Relaxed surfaces of B6WO12 (R-3)

Miller indices refer to the conventional cell with roughly a = 10.5 Å, c = 6.0 Å. A slab's termination, or an adsorbate's site, needn't be the most stable one. Unless it was free, the lattice is the bulk crystal's, which may come from another functional.

A (10-11) slab (18 B, 36 O and 3 W atoms), relaxed in r2SCAN:
57
Lattice="6.6705 0 0 -2.5225 6.1751 0 0 0 29.136" pbc="T T F"
O 5.227 3.242 7.515
B -0.957 4.445 7.95
O -1.902 5.445 8.001
B 4.792 2.172 8.237
O 0.355 4.658 8.322
O 3.469 1.847 8.396
O 5.765 1.399 8.807
B 2.734 1.687 9.549
B 1.121 4.737 9.463
O 2.414 5.211 9.476
O 1.599 0.955 9.635
W 4.091 6.134 9.626
O -1.725 4.649 10.474
O 3.166 2.358 10.659
O 0.615 4.27 10.657
B -0.679 3.953 11.001
O 6.282 0.698 11.334
O -0.908 2.95 11.889
B 3.059 2.054 11.977
B -0.524 1.692 12.257
O 3.567 0.86 12.416
O 2.543 2.949 12.856
B 0.721 6.003 13.234
O -0.582 5.604 13.355
O -0.353 1.401 13.577
O 1.715 5.315 13.857
O 4.245 4.478 14.269
B -1.421 5.381 14.405
W 2.523 3.755 14.568
B -0.205 2.13 14.731
O 0.8 3.033 14.866
O 3.33 2.196 15.279
O -1.272 6.11 15.559
O 5.627 1.907 15.781
B 4.324 1.508 15.902
O 2.502 4.562 16.28
O 4 0.476 16.72
B -1.102 5.818 16.879
O -0.718 4.561 17.246
B 1.986 5.457 17.159
O 1.285 0.637 17.802
B -0.947 3.558 18.135
O 4.43 3.241 18.479
O 1.879 5.153 18.477
O 0.1 2.862 18.662
O 5.969 0.38 19.501
W 0.954 1.377 19.51
B 2.311 5.824 19.587
O 2.631 2.299 19.66
B 3.924 2.774 19.673
O -0.72 6.112 20.329
O 1.576 5.663 20.74
O 4.69 2.853 20.814
B 0.253 5.338 20.899
O 0.276 2.065 21.135
B -0.668 3.065 21.186
O -0.182 4.268 21.621
